Relaxed point defects in Zn3BeO4 (Pmn21)

Each is one defect in a periodic cell, named by the atoms that it adds and removes. Nearby atoms may have rearranged, and its site needn't be the most stable one. Unless it was free, the lattice is the bulk crystal's, which may come from another functional.

One O vacancy (Be8O31Zn24, charge +2), relaxed in r2SCAN+rVV10:
63
Lattice="6.144 5.3351 -4.9993 6.144 -5.3351 -4.9993 -6.144 5.3351 -4.9993" pbc="T T T"
O 6.136 4.381 -13.385
Zn 4.615 3.561 -12.497
Zn 7.692 3.585 -12.517
O 9.204 0.95 -10.865
O 3.077 6.313 -10.879
O 6.142 0.626 -10.559
O 4.785 3.64 -10.552
O 7.521 3.652 -10.553
O 1.368 8.96 -10.568
O 1.396 3.632 -10.506
Zn 1.513 1.703 -10.061
Zn 3.121 4.56 -10.069
Zn 4.594 1.786 -10.024
Zn 7.655 1.766 -10.004
Be 6.137 4.397 -10.016
Zn 1.519 7.088 -10.004
Be 0.038 9.725 -10.015
O 6.161 -0.952 -8.402
O -0.031 4.401 -8.365
O 6.151 4.412 -8.39
O 3.079 -0.635 -8.062
O -1.716 1.711 -8.063
O 1.693 1.68 -8.051
O 4.446 1.68 -8.066
O 7.843 1.7 -8.055
O 3.099 4.704 -8.055
O 9.216 -0.637 -8.045
O -1.71 7.031 -8.048
O 1.699 7.03 -8.04
Zn 1.6 3.561 -7.929
Zn 4.586 -1.754 -7.514
Zn 7.703 -1.742 -7.492
Zn -0.028 0.812 -7.549
Zn 6.16 0.839 -7.506
Be 3.082 0.917 -7.522
Be 9.206 0.954 -7.502
Zn -1.583 3.592 -7.515
Zn 4.622 3.56 -7.541
Zn 7.691 3.587 -7.531
Zn 0 6.17 -7.531
Be -3.055 6.251 -7.502
Be 3.06 6.267 -7.509
O 3.085 0.96 -5.882
O -3.063 6.262 -5.877
O 4.805 -1.679 -5.573
O -0.031 0.642 -5.582
O 6.157 0.632 -5.561
O 4.821 3.597 -5.582
O 6.11 -4.713 -5.544
O -1.374 3.651 -5.548
Zn 4.638 -3.519 -5.014
Zn 3.11 -0.866 -5.049
Be 6.146 -0.901 -5.024
Zn 4.643 1.734 -5.002
Zn -1.529 1.761 -4.991
Zn -3.139 4.51 -5.018
Zn 1.554 1.383 -4.882
Be -0.361 4.62 -4.881
Zn 3.436 4.701 -4.911
O 3.059 -0.619 -3.091
O -1.716 1.706 -3.039
O 1.684 1.713 -3.025
Zn -0.047 0.808 -2.495

One interstitial O atom (Be8O33Zn24, charge -1, atomic moments summing to 0.9 μB), loosely relaxed in r2SCAN+rVV10:
65
Lattice="6.144 5.3351 -4.9993 6.144 -5.3351 -4.9993 -6.144 5.3351 -4.9993" pbc="T T T"
O 6.169 4.302 -13.268
Zn 4.571 3.567 -12.459
Zn 7.777 3.579 -12.459
Be 3.109 6.275 -12.487
O 3.125 6.324 -10.857
O 3.061 1.01 -10.842
O 9.277 0.996 -10.834
O 6.171 0.732 -10.527
O 4.797 3.672 -10.497
O 7.498 3.668 -10.504
O 1.409 8.938 -10.467
O 1.451 3.785 -10.4
Zn 1.434 1.794 -10.072
Zn 4.617 1.783 -9.971
Zn 7.723 1.79 -9.97
Be 6.154 4.451 -9.982
Zn 1.567 7.066 -9.955
Be -0.03 4.495 -9.929
Zn 3.168 4.601 -9.944
Be 0.015 9.668 -9.9
O 6.168 -0.818 -8.414
O 0.037 4.432 -8.305
O 6.172 4.44 -8.324
O -1.662 1.69 -8.051
O 1.712 1.7 -8.077
O 3.124 -0.624 -8.034
O 9.215 -0.633 -8.015
O 4.46 1.745 -8.015
O 7.886 1.736 -8.008
O 3.124 4.711 -7.987
O -1.633 7.018 -7.996
O 1.739 7.03 -7.999
Zn 0.027 0.79 -7.551
Zn 7.676 -1.756 -7.501
Be 3.088 0.945 -7.51
Zn 6.173 0.864 -7.491
Zn -1.531 3.574 -7.542
Zn 1.592 3.575 -7.533
Zn 0.048 6.184 -7.472
Be -3.02 6.277 -7.489
Be 3.11 6.278 -7.473
Zn 4.669 -1.709 -7.406
Zn 4.641 3.606 -7.427
Zn 7.703 3.594 -7.424
O 6.201 -2.778 -6.65
O 3.055 1.002 -5.894
O 0.015 0.67 -5.553
O -1.339 3.711 -5.565
O 1.392 3.726 -5.57
O 6.162 0.69 -5.525
O 4.775 3.592 -5.472
O 6.147 -4.863 -5.409
O 4.629 -1.506 -5.329
Zn 4.732 -3.481 -5.067
Zn 1.518 1.845 -5.053
Zn 4.595 1.715 -4.962
Zn -1.47 1.842 -5.02
Be 0.024 4.506 -5.012
Zn -3.046 4.562 -5.005
Zn 3.108 4.563 -4.993
Zn 2.956 -0.697 -4.914
O 1.896 1.699 -3.177
O -1.751 1.714 -3.094
O 3.07 -0.634 -2.943
Zn 0.077 0.846 -2.493

One interstitial Zn atom (Be8O32Zn25, charge +2), loosely relaxed in r2SCAN+rVV10:
65
Lattice="6.144 5.3351 -4.9993 6.144 -5.3351 -4.9993 -6.144 5.3351 -4.9993" pbc="T T T"
O 6.221 4.38 -13.367
Zn 4.612 3.588 -12.473
Zn 7.703 3.446 -12.315
O 9.226 0.961 -10.884
O 3.116 6.366 -10.883
O 2.999 0.951 -10.774
O 1.399 3.862 -10.665
O 6.122 0.635 -10.574
O 1.396 9.018 -10.568
O 4.796 3.625 -10.521
O 7.538 3.618 -10.407
Zn 1.485 2.091 -10.175
Zn 4.624 1.739 -9.963
Zn 7.661 1.686 -9.992
Be 6.15 4.405 -9.955
Zn 3.138 4.602 -10.034
Zn 1.543 7.093 -10.006
Zn 1.752 -0.069 -9.182
O 6.121 -0.922 -8.421
O 0.088 4.432 -8.431
O 6.116 4.418 -8.329
O 9.282 -0.617 -8.06
O -1.708 1.676 -8.118
O 1.668 1.668 -8.093
O 3.082 4.708 -8.076
O 1.714 7.021 -8.054
O 4.422 1.693 -8.006
O 7.844 1.665 -8.038
O -1.714 7.044 -7.99
O 3.036 -0.64 -7.901
Zn -1.403 3.522 -7.709
Zn 7.71 -1.673 -7.628
Zn 7.645 3.533 -7.626
Zn 4.607 -1.736 -7.535
Zn 6.131 0.819 -7.513
Be 9.226 0.934 -7.514
Zn 1.582 3.601 -7.503
Zn 4.565 3.58 -7.522
Zn 0.003 6.159 -7.526
Be -3.081 6.306 -7.488
Be 3.083 6.252 -7.51
Zn -0.111 0.834 -7.421
Be 3.127 0.954 -7.381
O 3.063 0.975 -5.788
O -1.198 3.537 -5.684
Zn -2.865 4.341 -5.719
O 6.125 0.732 -5.555
O 4.752 3.638 -5.559
O 6.23 -4.684 -5.494
O 4.806 -1.657 -5.546
O 0.026 0.614 -5.518
O 1.422 3.651 -5.55
Zn 4.632 -3.563 -5.077
Be 6.161 -0.81 -5.053
Be 6.035 4.358 -5.068
Zn 3.101 -0.804 -4.988
Zn -1.481 1.738 -4.951
Zn 1.506 1.781 -4.974
Zn 4.611 1.779 -4.954
Be 0.044 4.418 -5.048
Zn 3.087 4.551 -5.021
O -1.683 1.707 -3.014
O 1.71 1.724 -2.999
O 3.107 -0.651 -2.937
Zn 0.014 0.835 -2.504

One interstitial Be atom (Be9O32Zn24, charge +2), relaxed in r2SCAN+rVV10:
65
Lattice="6.144 5.3351 -4.9993 6.144 -5.3351 -4.9993 -6.144 5.3351 -4.9993" pbc="T T T"
O 6.356 4.523 -13.337
Zn 4.621 3.61 -12.537
Zn 7.685 3.27 -12.326
O 3.092 0.966 -10.859
O 3.104 6.29 -10.899
O 1.386 3.711 -10.601
O 4.818 3.658 -10.586
O 1.396 8.997 -10.551
O 7.539 3.623 -10.473
Zn 1.513 1.861 -10.198
Zn 1.521 7.079 -10.081
Zn 7.666 1.691 -9.961
Zn 4.661 1.778 -10.035
Be 6.153 4.411 -9.976
Zn 3.109 4.531 -10.043
O 6.111 -0.945 -8.411
Be 1.535 0.008 -8.418
O 0.006 4.331 -8.421
O 6.142 4.397 -8.355
O 2.92 -0.627 -8.118
O 9.264 -0.619 -8.09
O 1.626 1.535 -8.114
O -1.799 1.747 -8.138
O 4.437 1.707 -8.064
O 3.081 4.629 -8.07
O 1.694 6.919 -8.12
O 7.81 1.691 -8.021
O -1.671 7.067 -8.041
Zn 4.584 -1.758 -7.557
Zn 7.706 -1.688 -7.57
Zn -1.565 3.603 -7.57
Zn 6.127 0.805 -7.528
Be 9.177 0.933 -7.529
Zn 1.538 3.557 -7.541
Zn 4.622 3.585 -7.482
Zn 7.701 3.589 -7.546
Zn -0.022 6.078 -7.547
Be 3.065 6.185 -7.526
Be -3.057 6.299 -7.506
Be 3.177 0.987 -7.45
Zn -0.307 0.94 -7.332
O 3.084 0.964 -5.878
O 3.047 6.269 -5.901
O 6.166 -4.688 -5.56
O 4.764 -1.677 -5.612
O 6.128 0.645 -5.573
O -1.323 3.594 -5.602
O 1.385 3.618 -5.589
O 0.003 5.958 -5.585
O 0.017 0.649 -5.491
O 4.808 3.647 -5.505
Zn -2.983 4.478 -5.208
Zn 4.608 -3.571 -5.097
Be 6.142 -0.907 -5.053
Be 6.155 4.421 -5.089
Zn 3.073 4.51 -5.054
Zn 3.099 -0.801 -5.005
Zn -1.546 1.754 -4.957
Zn 1.546 1.768 -4.973
Zn 4.639 1.754 -4.998
Be 0.015 4.404 -5.048
O 3.072 -0.594 -3.05
O -1.729 1.687 -3.027
O 1.714 1.736 -3.021
Zn 0.01 0.835 -2.55

O in place of one Zn atom (Be8O33Zn23, charge +2), loosely relaxed in r2SCAN+rVV10:
64
Lattice="6.144 5.3351 -4.9993 6.144 -5.3351 -4.9993 -6.144 5.3351 -4.9993" pbc="T T T"
O 6.165 4.419 -13.383
Zn 4.662 3.557 -12.571
Zn 7.708 3.58 -12.522
Be 3.074 6.418 -12.49
O 3.074 0.966 -10.901
O 3.073 6.229 -10.892
O 6.128 0.635 -10.585
O 1.362 3.639 -10.622
O 4.787 3.639 -10.622
O 7.533 3.579 -10.557
O 1.431 8.965 -10.545
O 9.218 0.615 -10.33
Zn 3.074 4.437 -10.092
Zn 1.504 7.078 -10.067
Zn 1.541 1.765 -10.027
Zn 4.607 1.764 -10.027
Be 6.155 4.399 -10.028
Be 0.061 9.752 -10.018
Zn 7.552 1.748 -9.932
O 6.126 -0.916 -8.384
O 0.011 4.373 -8.396
O 6.135 4.373 -8.397
O 9.217 -0.554 -8.205
O 3.074 -0.633 -8.051
O 1.714 1.719 -8.072
O 4.433 1.719 -8.072
O 3.073 4.663 -8.112
O -1.701 7.042 -8.078
O -1.678 1.74 -7.998
O 7.825 1.74 -7.998
O 1.725 7 -8.043
Be 3.072 6.213 -7.86
Zn 7.629 -1.778 -7.572
Zn 4.584 -1.756 -7.525
Zn 0.044 0.837 -7.504
Zn 6.104 0.837 -7.504
Be 3.074 0.932 -7.521
Zn -1.554 3.646 -7.505
Zn 1.558 3.602 -7.487
Zn 4.589 3.602 -7.487
Zn 7.699 3.646 -7.506
Zn -0.015 6.142 -7.55
O 3.074 0.94 -5.887
O 6.164 -4.7 -5.586
O 4.759 -1.756 -5.558
O 0.021 0.621 -5.552
O 6.126 0.62 -5.551
O 1.141 3.54 -5.628
O 5.007 3.54 -5.629
O -1.426 3.629 -5.546
Zn -1.501 1.742 -5.067
Be 6.137 -0.936 -5.029
Zn 3.074 -0.821 -5.043
Zn 1.544 1.766 -5.039
Zn 4.603 1.766 -5.039
Be -0.058 4.418 -5.019
Zn -3.069 4.57 -5.009
Zn 4.739 -3.587 -4.933
O 3.073 4.709 -4.733
O 3.073 -0.614 -3.085
O 1.703 1.706 -3.079
O -1.724 1.664 -3.043
Zn 0.017 0.807 -2.551
Be 3.073 0.941 -2.531

O in place of one Zn atom (Be8O33Zn23, charge -2), loosely relaxed in r2SCAN+rVV10:
64
Lattice="6.144 5.3351 -4.9993 6.144 -5.3351 -4.9993 -6.144 5.3351 -4.9993" pbc="T T T"
O 6.196 4.392 -13.38
Zn 4.669 3.523 -12.581
O 3.225 4.808 -12.593
Zn 7.691 3.543 -12.44
Be 3.111 6.389 -12.404
O 9.247 1.127 -11.029
O 3.078 0.977 -10.876
O 3.097 6.422 -10.792
O 6.126 0.618 -10.575
O 4.79 3.613 -10.569
O 1.361 3.651 -10.649
O 1.451 9.017 -10.568
O 7.507 3.552 -10.494
Zn 3.076 4.556 -10.149
Zn 7.759 1.518 -9.975
Zn 1.525 1.803 -10.034
Zn 4.64 1.758 -10.004
Be 6.146 4.368 -10.007
Zn 1.462 7.136 -10.045
O 8.844 -1.009 -8.961
O 6.026 -0.93 -8.393
O 0.044 4.392 -8.412
O 6.122 4.367 -8.38
O 3.072 4.723 -8.162
O 1.726 1.711 -8.076
O 4.425 1.699 -8.051
O -1.704 6.992 -8.056
O 1.674 7.046 -8.109
O 3.044 -0.645 -8.008
O -1.672 1.747 -8.027
O 7.862 1.689 -8.01
Zn 7.599 -1.807 -7.659
Be 3.082 6.289 -7.571
Zn 4.551 -1.79 -7.466
Zn 0.033 0.829 -7.531
Zn 6.127 0.818 -7.523
Be 3.068 0.922 -7.504
Zn -1.5 3.632 -7.522
Zn 1.617 3.632 -7.468
Zn 4.529 3.627 -7.463
Zn 7.679 3.595 -7.531
Zn 0.021 6.137 -7.536
O 3.071 0.905 -5.868
O 1.044 3.461 -5.684
O 0.024 0.579 -5.579
O 6.131 0.623 -5.571
O 5.026 3.529 -5.645
O -1.487 3.691 -5.566
O 6.177 -4.695 -5.546
O 4.788 -1.735 -5.523
Zn -1.413 1.808 -5.056
Zn 4.576 -3.708 -4.994
Zn 3.064 -0.878 -5.033
Be 6.15 -0.93 -5.041
Zn 1.556 1.772 -5.012
Zn 4.582 1.803 -5.03
Be -0.072 4.377 -5.049
Be 6.189 4.389 -5.041
Zn -3.09 4.576 -4.967
O 3.08 -0.649 -3.068
O -1.662 1.706 -3.122
O 1.673 1.61 -3.046
Zn -0.036 0.776 -2.507
Be 3.06 0.9 -2.51

O in place of one Zn atom (Be8O33Zn23, charge -4), loosely relaxed in r2SCAN+rVV10:
64
Lattice="6.144 5.3351 -4.9993 6.144 -5.3351 -4.9993 -6.144 5.3351 -4.9993" pbc="T T T"
O 6.228 4.333 -13.362
Zn 4.646 3.562 -12.557
Zn 7.76 3.416 -12.398
O 3.076 4.565 -12.335
O 9.217 2.01 -11.53
O 3.073 0.957 -10.847
O 6.155 0.614 -10.558
O 3.079 6.436 -10.56
O 1.437 9.066 -10.596
O 1.322 3.581 -10.506
O 4.827 3.58 -10.509
O 7.475 3.584 -10.429
Zn 3.075 4.572 -10.218
Zn 1.386 7.137 -10.234
Zn 7.853 1.534 -10.114
Zn 1.493 1.74 -9.99
Zn 4.654 1.74 -9.99
Be 0.002 4.359 -9.967
Be 6.145 4.359 -9.967
O 9.216 0.299 -9.575
O 6.062 -1.004 -8.362
O 0.025 4.357 -8.334
O 6.12 4.358 -8.334
O 1.503 7 -8.3
Be 9.22 0.673 -8.053
O 3.074 4.78 -8.064
O 3.073 -0.658 -8.01
O 1.742 1.705 -8.033
O 4.404 1.704 -8.034
O -1.719 6.993 -8.033
O -1.628 1.658 -7.944
O 7.777 1.655 -7.947
Be 3.073 6.434 -7.827
Zn 7.646 -1.773 -7.555
Zn 0.054 0.774 -7.552
Zn 6.092 0.774 -7.553
Zn -1.552 3.535 -7.557
Zn 7.699 3.533 -7.559
Be 3.073 0.892 -7.489
Zn -0.014 6.116 -7.525
Be -3.07 6.235 -7.485
Zn 4.53 -1.92 -7.4
Zn 1.63 3.649 -7.428
Zn 4.516 3.648 -7.427
O 3.074 0.87 -5.852
O 6.135 -4.721 -5.557
O 0.079 0.544 -5.59
O 6.069 0.543 -5.591
O 1.137 3.473 -5.599
O 5.007 3.472 -5.598
O -1.434 3.73 -5.595
O 4.816 -1.751 -5.431
Zn -1.38 1.801 -5.233
Zn 4.437 -3.8 -5.113
Zn 3.074 -0.938 -5.036
Zn 1.552 1.731 -5.001
Zn 4.599 1.73 -5.002
Be -0.031 4.363 -5.024
Be 6.177 4.363 -5.026
Zn -3.072 4.517 -4.962
O -1.502 1.663 -3.3
O 3.073 -0.647 -3.058
O 1.72 1.657 -3.033
Zn 0.015 0.781 -2.525

O in place of one Zn atom (Be8O33Zn23, charge +1, atomic moments summing to 0.9 μB), loosely relaxed in r2SCAN+rVV10:
64
Lattice="6.144 5.3351 -4.9993 6.144 -5.3351 -4.9993 -6.144 5.3351 -4.9993" pbc="T T T"
O 6.165 4.42 -13.387
Zn 4.648 3.573 -12.582
Zn 7.701 3.58 -12.526
Be 3.073 6.414 -12.485
O 3.073 0.968 -10.901
O 3.073 6.237 -10.882
O 1.366 3.634 -10.625
O 4.783 3.634 -10.625
O 7.529 3.578 -10.561
O 1.444 8.973 -10.533
O 9.218 0.664 -10.333
Zn 3.074 4.443 -10.087
Zn 1.495 7.083 -10.07
Zn 1.536 1.763 -10.031
Zn 4.61 1.762 -10.031
Be 6.15 4.398 -10.031
Be 0.058 9.737 -10.027
Zn 7.551 1.743 -9.931
O 6.126 -0.915 -8.387
O 0.014 4.375 -8.405
O 6.133 4.375 -8.405
O 9.218 -0.532 -8.167
O 1.717 1.709 -8.079
O 4.429 1.709 -8.079
O 3.073 4.677 -8.113
O -1.703 7.046 -8.071
O 3.074 -0.638 -8.044
O -1.678 1.743 -7.992
O 7.824 1.743 -7.992
O 1.724 7.004 -8.043
Be 3.073 6.216 -7.856
Zn 7.644 -1.761 -7.582
Zn -0.015 6.135 -7.553
Zn 4.59 -1.756 -7.528
Zn 0.044 0.838 -7.504
Zn 6.103 0.838 -7.504
Be 3.074 0.927 -7.523
Zn -1.546 3.648 -7.498
Zn 1.563 3.593 -7.492
Zn 4.584 3.593 -7.492
Zn 7.692 3.648 -7.498
O 3.073 0.928 -5.89
O 4.763 -1.757 -5.563
O 0.016 0.611 -5.555
O 6.131 0.611 -5.555
O 1.131 3.522 -5.636
O 5.017 3.522 -5.637
O -0.019 5.963 -5.59
O -1.439 3.637 -5.533
Zn -1.492 1.747 -5.07
Be 6.142 -0.937 -5.031
Zn 3.074 -0.828 -5.035
Zn 1.548 1.758 -5.034
Zn 4.599 1.759 -5.034
Be -0.054 4.402 -5.028
Zn -3.069 4.572 -5.004
Zn 4.74 -3.592 -4.931
O 3.074 4.743 -4.724
O 3.073 -0.613 -3.082
O 1.705 1.711 -3.072
O -1.723 1.669 -3.043
Zn 0.018 0.799 -2.554
Be 3.073 0.938 -2.53
O 0.022 0.628 -0.591

O in place of one Zn atom (Be8O33Zn23, charge -1, atomic moments summing to 0.9 μB), loosely relaxed in r2SCAN+rVV10:
64
Lattice="6.144 5.3351 -4.9993 6.144 -5.3351 -4.9993 -6.144 5.3351 -4.9993" pbc="T T T"
O 6.179 4.405 -13.365
Zn 4.703 3.509 -12.519
Zn 7.709 3.547 -12.464
Be 3.075 6.358 -12.476
O 9.224 1.246 -11.029
O 3.071 0.972 -10.867
O 3.076 6.279 -10.878
O 6.113 0.625 -10.562
O 1.38 3.643 -10.566
O 4.765 3.636 -10.566
O 1.435 8.992 -10.566
O 7.484 3.598 -10.514
Zn 1.492 7.102 -10.071
Zn 7.709 1.615 -10.01
Zn 1.517 1.767 -9.997
Zn 4.627 1.762 -9.994
Be 6.141 4.397 -10
Zn 3.075 4.514 -10.02
Be 0.04 9.728 -10.022
O 6.11 -0.935 -8.371
O 0.025 4.38 -8.378
O 6.11 4.374 -8.37
O 3.071 4.734 -8.079
O 1.669 7.045 -8.134
O 3.066 -0.638 -8.022
O -1.695 1.693 -8.041
O 1.722 1.717 -8.046
O 4.425 1.719 -8.042
O 7.844 1.685 -8.038
O -1.702 7.002 -8.045
O 9.225 -0.647 -7.879
Be 3.075 6.321 -7.552
Zn 4.57 -1.788 -7.48
Zn 7.584 -1.827 -7.517
Zn 0.039 0.836 -7.508
Zn 6.109 0.831 -7.514
Be 3.072 0.926 -7.491
Zn -1.53 3.602 -7.528
Zn 7.672 3.596 -7.532
Zn 0.023 6.136 -7.531
Zn 1.6 3.631 -7.445
Zn 4.539 3.63 -7.426
O 3.072 0.906 -5.858
O 6.174 -4.704 -5.559
O 0.012 0.605 -5.561
O 6.135 0.615 -5.566
O 1.117 3.516 -5.617
O 4.977 3.545 -5.586
O -1.465 3.664 -5.562
O 4.804 -1.724 -5.53
Zn -1.48 1.772 -5.08
Zn 4.589 -3.689 -5.015
Zn 3.07 -0.884 -5.037
Be 6.143 -0.929 -5.006
Zn 1.551 1.769 -5.012
Zn 4.596 1.773 -5.018
Be -0.058 4.388 -5.028
Zn -3.09 4.556 -4.986
O 2.991 4.346 -4.284
O 3.069 -0.645 -3.067
O -1.668 1.709 -3.142
O 1.696 1.666 -3.042
Zn -0.028 0.797 -2.529
Be 3.07 0.907 -2.502

O in place of one Zn atom (Be8O33Zn23, charge -3, atomic moments summing to 0.9 μB), loosely relaxed in r2SCAN+rVV10:
64
Lattice="6.144 5.3351 -4.9993 6.144 -5.3351 -4.9993 -6.144 5.3351 -4.9993" pbc="T T T"
O 6.216 4.353 -13.377
Zn 4.664 3.528 -12.576
O 3.073 4.521 -12.456
Zn 7.729 3.458 -12.416
O 9.217 1.679 -11.293
O 3.073 0.96 -10.863
O 3.074 6.409 -10.872
O 1.446 9.045 -10.576
O 1.334 3.596 -10.538
O 4.815 3.595 -10.54
O 7.483 3.584 -10.476
Zn 3.075 4.566 -10.223
Zn 1.453 7.125 -10.2
Zn 7.797 1.495 -9.993
Zn 1.496 1.75 -10.007
Zn 4.651 1.75 -10.008
Be 0.001 4.369 -9.993
Be 6.146 4.369 -9.993
O 9.215 0.206 -9.363
O 6.075 -0.983 -8.378
O 0.038 4.386 -8.364
O 6.108 4.387 -8.364
O 1.622 7.027 -8.266
O 1.744 1.691 -8.051
O 4.402 1.691 -8.052
O 3.073 4.751 -8.14
O -1.697 6.975 -8.051
O 3.074 -0.683 -7.999
O -1.594 1.725 -7.972
O 7.741 1.725 -7.973
Be 9.218 0.817 -7.715
Be 3.074 6.364 -7.721
Zn 7.626 -1.807 -7.575
Zn 0.064 0.788 -7.537
Zn 6.083 0.788 -7.537
Be 3.074 0.887 -7.494
Zn -1.527 3.603 -7.539
Zn 1.619 3.627 -7.464
Zn 4.528 3.627 -7.465
Zn 7.674 3.603 -7.539
Zn 0.035 6.14 -7.546
Zn 4.562 -1.878 -7.418
O 3.073 0.872 -5.859
O 0.042 0.572 -5.582
O 6.105 0.571 -5.583
O 1.151 3.493 -5.624
O 4.998 3.492 -5.625
O -1.442 3.71 -5.577
O 0.002 5.947 -5.58
O 4.809 -1.753 -5.478
Zn -1.449 1.79 -5.2
Zn 4.492 -3.842 -4.993
Zn 3.075 -0.937 -5.041
Zn 1.549 1.743 -5.023
Zn 4.598 1.743 -5.023
Be -0.031 4.363 -5.042
Be 6.179 4.362 -5.042
Zn -3.07 4.54 -4.962
O -1.618 1.691 -3.267
O 3.073 -0.644 -3.07
O 1.699 1.64 -3.052
Zn -0.031 0.805 -2.546
Be 3.074 0.898 -2.503
O 0 0.612 -0.58

O in place of one Be atom (Be7O33Zn24, charge +2), loosely relaxed in r2SCAN+rVV10:
64
Lattice="6.144 5.3351 -4.9993 6.144 -5.3351 -4.9993 -6.144 5.3351 -4.9993" pbc="T T T"
O 6.144 4.38 -13.38
Zn 4.584 3.634 -12.498
Zn 7.703 3.633 -12.498
O 3.089 6.276 -10.878
O 1.712 3.46 -10.643
O 4.818 3.608 -10.554
O 7.471 3.608 -10.554
O 1.369 8.958 -10.558
O 6.144 0.64 -10.526
Zn 1.525 1.669 -10.022
Zn 4.599 1.751 -9.994
Zn 7.689 1.751 -9.994
Be 6.144 4.403 -10.011
Zn 3.17 4.526 -10.022
Zn 1.67 7.155 -9.951
O 0.001 4.648 -9.88
O 6.144 -0.988 -8.368
O 6.144 4.394 -8.378
O 0 4.58 -8.426
O 3.077 -0.623 -8.089
O 9.211 -0.623 -8.088
O -1.696 1.704 -8.059
O 1.695 1.704 -8.06
O 3.072 4.705 -8.066
O 4.457 1.69 -8.016
O 7.83 1.689 -8.016
O -1.72 7.061 -8.021
O 1.72 7.061 -8.02
Zn 6.143 0.805 -7.614
Zn 4.573 -1.774 -7.549
Zn 7.715 -1.773 -7.548
Zn 0 0.81 -7.534
Be 3.072 0.919 -7.515
Be 9.215 0.919 -7.514
Zn -1.622 3.559 -7.534
Zn 1.623 3.559 -7.533
Zn 4.611 3.592 -7.522
Zn 7.678 3.592 -7.521
Be 3.08 6.256 -7.503
Zn 0 6.376 -7.424
O 3.055 0.941 -5.88
O -3.058 6.241 -5.874
O 3.059 6.241 -5.874
O 4.434 -1.876 -5.645
O 0 0.615 -5.579
O -1.353 3.632 -5.599
O 1.354 3.633 -5.598
O 4.777 3.622 -5.559
O 6.144 0.678 -5.381
Zn 4.62 -3.666 -5.022
Zn 2.975 -0.809 -5.023
Zn -1.484 1.745 -5.027
Zn 1.485 1.745 -5.027
Zn 4.474 1.82 -4.953
Be 0.001 4.404 -5.034
Be 6.144 4.391 -5.008
Zn -3.06 4.489 -5.038
Zn 3.061 4.489 -5.037
O 3.072 -0.63 -3.067
O -1.703 1.681 -3.075
O 1.703 1.682 -3.074
Zn 0 0.821 -2.536
Be 3.064 0.921 -2.504
O 0.001 0.602 -0.568

O in place of one Be atom (Be7O33Zn24, charge -2), loosely relaxed in r2SCAN+rVV10:
64
Lattice="6.144 5.3351 -4.9993 6.144 -5.3351 -4.9993 -6.144 5.3351 -4.9993" pbc="T T T"
O 6.139 4.378 -13.333
Zn 4.54 3.614 -12.536
Zn 7.738 3.612 -12.534
O 3.058 6.284 -10.881
O 1.67 3.453 -10.573
O 4.812 3.659 -10.585
O 7.466 3.661 -10.584
O 6.135 0.653 -10.504
O 1.413 9.01 -10.449
Zn 4.545 1.795 -10.108
Zn 7.719 1.796 -10.103
Zn 1.508 1.673 -10
Be 6.138 4.389 -9.989
Zn 3.111 4.521 -10.001
Zn 1.454 6.955 -9.968
Be -0.007 9.715 -9.972
O -0.002 5.351 -9.353
O 6.138 -1.026 -8.429
O 6.138 4.315 -8.346
O 4.32 1.714 -8.184
O 7.947 1.712 -8.18
O 3.112 -0.635 -8.055
O 9.162 -0.636 -8.056
O -0.005 4.383 -8.116
O -1.678 1.647 -8.02
O 1.661 1.646 -8.022
O 3.145 4.675 -8.043
O -1.777 7.058 -8.001
O 1.766 7.056 -8.001
Zn 6.132 0.8 -7.825
Zn -1.657 3.547 -7.588
Zn 1.646 3.545 -7.588
Zn -0.008 0.791 -7.463
Be 3.069 0.911 -7.524
Be 9.202 0.91 -7.526
Be 3.11 6.23 -7.496
Zn -0.005 6.291 -7.464
Zn 4.621 -1.768 -7.442
Zn 7.651 -1.768 -7.439
Zn 4.646 3.465 -7.387
Zn 7.633 3.47 -7.391
O 6.139 1.548 -6.152
O 3.072 0.951 -5.879
O -3.083 6.194 -5.889
O 3.065 6.201 -5.888
O 4.472 -1.882 -5.574
O -1.363 3.606 -5.609
O 1.348 3.609 -5.608
O -0.008 0.631 -5.502
O 4.716 3.675 -5.447
Be -0.008 4.373 -5.074
Zn 4.623 -3.664 -4.998
Zn 3.026 -0.816 -5.004
Zn 4.683 1.617 -4.966
Zn -1.545 1.751 -5.012
Zn 1.527 1.752 -5.013
Zn -3.028 4.477 -5.003
Zn 3.015 4.481 -5.005
O -1.681 1.671 -3.061
O 1.667 1.671 -3.063
O 2.988 -0.658 -3.046
Zn -0.007 0.759 -2.531
Be 3.021 0.895 -2.498
O -0.006 0.588 -0.563
